Relaxed structures: I4/mmm Gd2BiO2(103) on P63/mmc Mg(10-10)

5 cells of Gd2BiO2(103) on 10 of Mg(10-10), with [3-3-1] along [0001]; the film is strained by −1.7% and −3.4% in the plane and +2.7% along its normal. The learned potential PET-MAD placed the film on the substrate, for up to three pairs of terminations. DFT then relaxed up to 6 Å on each side of the interface, with the rest of the substrate held and the rest of the film rigid, and the same atoms of each slab alone.

The interface (20 Bi, 40 Gd, 100 Mg and 40 O atoms), relaxed in r2SCAN+rVV10:
200
Lattice="0 10.473 0 -15.7088 0 0 0 0 38.4" pbc="T T F"
Mg -12.571 3.925 7.153
Mg -9.429 3.925 7.153
Mg -6.287 3.925 7.153
Mg -3.146 3.925 7.153
Mg -0.004 3.925 7.153
Mg -12.571 9.161 7.153
Mg -9.429 9.161 7.153
Mg -6.287 9.161 7.153
Mg -3.146 9.161 7.153
Mg -0.004 9.161 7.153
Mg -14.142 1.307 7.917
Mg -11 1.307 7.917
Mg -7.858 1.307 7.917
Mg -4.717 1.307 7.917
Mg -1.575 1.307 7.917
Mg -14.142 6.543 7.917
Mg -11 6.543 7.917
Mg -7.858 6.543 7.917
Mg -4.717 6.543 7.917
Mg -1.575 6.543 7.917
Mg -14.141 3.926 9.843
Mg -10.999 3.926 9.843
Mg -7.857 3.926 9.843
Mg -4.716 3.926 9.843
Mg -1.574 3.926 9.843
Mg -14.141 9.163 9.843
Mg -10.999 9.163 9.843
Mg -7.857 9.163 9.843
Mg -4.716 9.163 9.843
Mg -1.574 9.163 9.843
Mg -12.569 1.31 10.695
Mg -9.427 1.31 10.695
Mg -6.285 1.31 10.695
Mg -3.144 1.31 10.695
Mg -0.002 1.31 10.695
Mg -12.569 6.546 10.695
Mg -9.427 6.546 10.695
Mg -6.285 6.546 10.695
Mg -3.144 6.546 10.695
Mg -0.002 6.546 10.695
Mg -12.567 3.927 12.549
Mg -9.425 3.927 12.549
Mg -6.284 3.927 12.549
Mg -3.142 3.927 12.549
Mg 0 3.927 12.549
Mg -12.567 9.164 12.549
Mg -9.425 9.164 12.549
Mg -6.284 9.164 12.549
Mg -3.142 9.164 12.549
Mg 0 9.164 12.549
Mg -14.138 1.309 13.456
Mg -10.996 1.309 13.456
Mg -7.854 1.309 13.456
Mg -4.713 1.309 13.456
Mg -1.571 1.309 13.456
Mg -14.138 6.546 13.456
Mg -10.996 6.546 13.456
Mg -7.854 6.546 13.456
Mg -4.713 6.546 13.456
Mg -1.571 6.546 13.456
Mg -14.154 3.914 15.316
Mg -10.953 3.908 15.255
Mg -1.569 3.922 15.295
Mg -4.707 3.955 15.315
Mg -1.569 9.131 15.28
Mg -10.997 9.171 15.265
Mg -7.872 9.176 15.267
Mg -4.702 9.177 15.264
Mg -7.831 3.938 15.407
Mg -14.15 9.158 15.356
Mg -12.539 1.307 16.087
Mg -0.055 1.312 16.125
Mg -3.174 1.304 16.189
Mg -9.487 6.489 16.167
Mg -12.546 6.574 16.188
Mg -6.285 6.572 16.173
Mg -9.384 1.293 16.328
Mg -6.271 1.407 16.274
Mg -0.007 6.447 16.297
Mg -3.154 6.568 16.256
Mg -12.493 3.94 17.836
Mg -6.292 9.266 17.848
Mg -3.033 3.929 17.969
Mg -9.479 9.072 17.978
Mg -3.111 9.23 18.024
Mg -0.047 9.096 18.076
Mg -12.487 9.159 18.101
Mg -9.336 3.815 18.273
Mg -6.118 4.072 18.408
Mg -14.169 1.134 18.609
Mg -7.97 6.562 18.744
Mg -1.575 1.348 18.824
Mg -15.429 3.877 18.813
Mg -11.109 1.369 18.903
Mg -14.061 6.617 18.877
Mg -4.809 6.934 18.945
Mg -4.64 1.346 19.038
Mg -11.025 6.464 19.017
Mg -1.596 6.496 18.998
Mg -7.769 0.993 19.16
O -11.321 1.762 20.82
O -14.7 3.915 20.752
O -5.046 7.809 20.759
O -8.216 10.326 20.819
O -1.964 5.98 20.872
Bi -9.463 5.016 21.208
Bi -15.689 9.085 21.196
Bi -6.23 2.708 21.295
Gd -12.568 3.542 21.425
Bi -2.918 0.482 21.453
Bi -12.756 7.141 21.483
Gd -6.149 9.671 21.508
Gd -3.178 4.082 21.598
Gd -9.414 8.431 21.575
Gd -12.572 10.469 21.641
Gd -0.024 2.077 21.697
Gd -6.331 6.136 21.684
Gd -15.686 5.607 21.84
Gd -3.092 7.641 21.826
Gd -9.361 1.498 21.859
O -13.646 1.796 22.332
O -7.376 8.009 22.304
O -1.155 3.817 22.427
O -4.256 5.821 22.407
O -10.522 10.146 22.392
O -3.464 3.659 23.8
O -6.601 5.784 23.837
O -9.73 7.906 23.756
O -12.868 10.017 23.809
O -0.285 1.616 23.854
Bi -10.886 2.74 24.53
Bi -13.928 4.728 24.549
Bi -4.613 8.974 24.537
Bi -7.706 0.575 24.576
Gd -13.938 1.314 24.628
Gd -4.626 1.896 24.586
Gd -7.771 4.016 24.62
Gd -4.526 5.446 24.637
Gd -10.897 6.13 24.58
Bi -1.404 6.855 24.611
Gd -7.685 7.592 24.588
Gd -14.03 8.224 24.6
Gd -10.804 9.682 24.617
Gd -1.468 10.304 24.603
Gd -1.413 3.382 24.652
O -5.709 3.682 25.338
O -8.846 5.816 25.338
O -11.972 7.907 25.342
O -15.114 9.996 25.346
O -2.566 1.596 25.35
O -4.872 1.524 26.817
O -8.014 3.618 26.817
O -11.156 5.713 26.817
O -14.297 7.808 26.817
O -1.73 9.902 26.817
Gd -2.824 1.196 27.576
Gd -9.159 1.873 27.552
Gd -5.966 3.291 27.576
Gd -12.301 3.968 27.552
Gd -9.107 5.386 27.576
Gd -15.442 6.063 27.552
Gd -12.249 7.48 27.576
Gd -2.875 8.157 27.552
Gd -15.391 9.575 27.576
Gd -6.017 10.252 27.552
Bi -12.27 0.468 27.655
Bi -15.412 2.562 27.655
Bi -2.845 4.657 27.655
Bi -5.987 6.752 27.655
Bi -9.129 8.846 27.655
O -7.119 1.532 28.311
O -10.261 3.627 28.311
O -13.403 5.721 28.311
O -0.836 7.816 28.311
O -3.977 9.91 28.311
O -9.366 1.551 29.795
O -12.508 3.646 29.795
O -15.65 5.74 29.795
O -3.083 7.835 29.795
O -6.224 9.93 29.795
Gd -7.316 1.225 30.462
Gd -10.457 3.319 30.462
Gd -13.599 5.414 30.462
Gd -1.032 7.508 30.462
Gd -4.174 9.603 30.462
Bi -1.011 0.541 30.595
Bi -4.152 2.635 30.595
Bi -7.294 4.73 30.595
Bi -10.436 6.824 30.595
Bi -13.578 8.919 30.595
Gd -13.616 1.982 30.679
Gd -1.049 4.076 30.679
Gd -4.191 6.171 30.679
Gd -7.332 8.265 30.679
Gd -10.474 10.36 30.679
O -11.573 1.64 31.398
O -14.715 3.734 31.398
O -2.147 5.829 31.398
O -5.289 7.923 31.398
O -8.431 10.018 31.398

The strained slab of I4/mmm Gd2BiO2(103) alone (20 Bi, 40 Gd and 40 O atoms), relaxed in r2SCAN+rVV10:
100
Lattice="0 10.473 0 -15.7088 0 0 0 0 24" pbc="T T F"
O -11.56 1.501 6.623
O -14.718 3.603 6.619
O -2.12 5.731 6.641
O -5.277 7.795 6.617
O -8.421 9.919 6.633
Gd -12.663 3.27 7.34
Gd -6.365 9.572 7.347
Bi -3.393 0.639 7.363
Gd -9.508 1.208 7.37
Bi -6.258 2.532 7.379
Bi -9.697 4.828 7.375
Gd -0.066 5.391 7.363
Bi -12.552 6.72 7.363
Gd -3.22 7.495 7.361
Gd -0.148 1.888 7.545
Gd -6.416 6.077 7.53
Bi -0.139 8.884 7.473
Gd -12.701 10.256 7.546
Gd -3.255 4.019 7.566
Gd -9.546 8.201 7.563
O -13.784 1.575 8.239
O -7.477 7.873 8.25
O -1.187 3.702 8.266
O -4.349 5.806 8.258
O -10.628 9.993 8.265
O -0.349 1.562 9.724
O -3.473 3.681 9.747
O -6.638 5.737 9.706
O -9.757 7.866 9.744
O -12.909 9.934 9.724
Bi -7.763 0.494 10.459
Gd -14.005 1.232 10.49
Gd -4.648 1.889 10.472
Bi -10.92 2.598 10.453
Gd -1.426 3.336 10.51
Gd -7.802 3.964 10.475
Bi -14.036 4.674 10.458
Gd -4.587 5.437 10.502
Gd -10.932 6.075 10.473
Bi -1.49 6.776 10.476
Gd -7.71 7.517 10.498
Gd -14.083 8.158 10.474
Bi -4.632 8.882 10.457
Gd -10.86 9.625 10.512
Gd -1.514 10.253 10.474
O -2.586 1.576 11.255
O -5.737 3.674 11.254
O -8.867 5.759 11.254
O -12.016 7.861 11.254
O -15.157 9.951 11.255
O -4.892 1.504 12.71
O -8.034 3.599 12.71
O -11.175 5.693 12.71
O -14.317 7.788 12.71
O -1.75 9.883 12.71
Gd -9.178 1.854 13.444
Gd -12.32 3.949 13.444
Gd -15.462 6.043 13.444
Gd -2.895 8.138 13.444
Gd -6.037 10.232 13.444
Bi -12.29 0.448 13.547
Gd -2.844 1.177 13.469
Bi -15.432 2.543 13.547
Gd -5.985 3.271 13.469
Bi -2.865 4.638 13.547
Gd -9.127 5.366 13.469
Bi -6.006 6.732 13.547
Gd -12.269 7.461 13.469
Bi -9.148 8.827 13.547
Gd -15.411 9.555 13.469
O -7.139 1.512 14.203
O -10.28 3.607 14.203
O -13.422 5.702 14.203
O -0.855 7.796 14.203
O -3.997 9.891 14.203
O -9.386 1.532 15.688
O -12.528 3.626 15.688
O -15.669 5.721 15.688
O -3.102 7.815 15.688
O -6.244 9.91 15.688
Gd -7.335 1.205 16.354
Gd -10.477 3.3 16.354
Gd -13.619 5.394 16.354
Gd -1.052 7.489 16.354
Gd -4.194 9.584 16.354
Bi -1.03 0.521 16.488
Bi -4.172 2.616 16.488
Bi -7.314 4.71 16.488
Bi -10.455 6.805 16.488
Bi -13.597 8.9 16.488
Gd -13.636 1.962 16.571
Gd -1.069 4.057 16.571
Gd -4.21 6.151 16.571
Gd -7.352 8.246 16.571
Gd -10.494 10.34 16.571
O -11.592 1.62 17.29
O -14.734 3.715 17.29
O -2.167 5.809 17.29
O -5.309 7.904 17.29
O -8.451 9.998 17.29
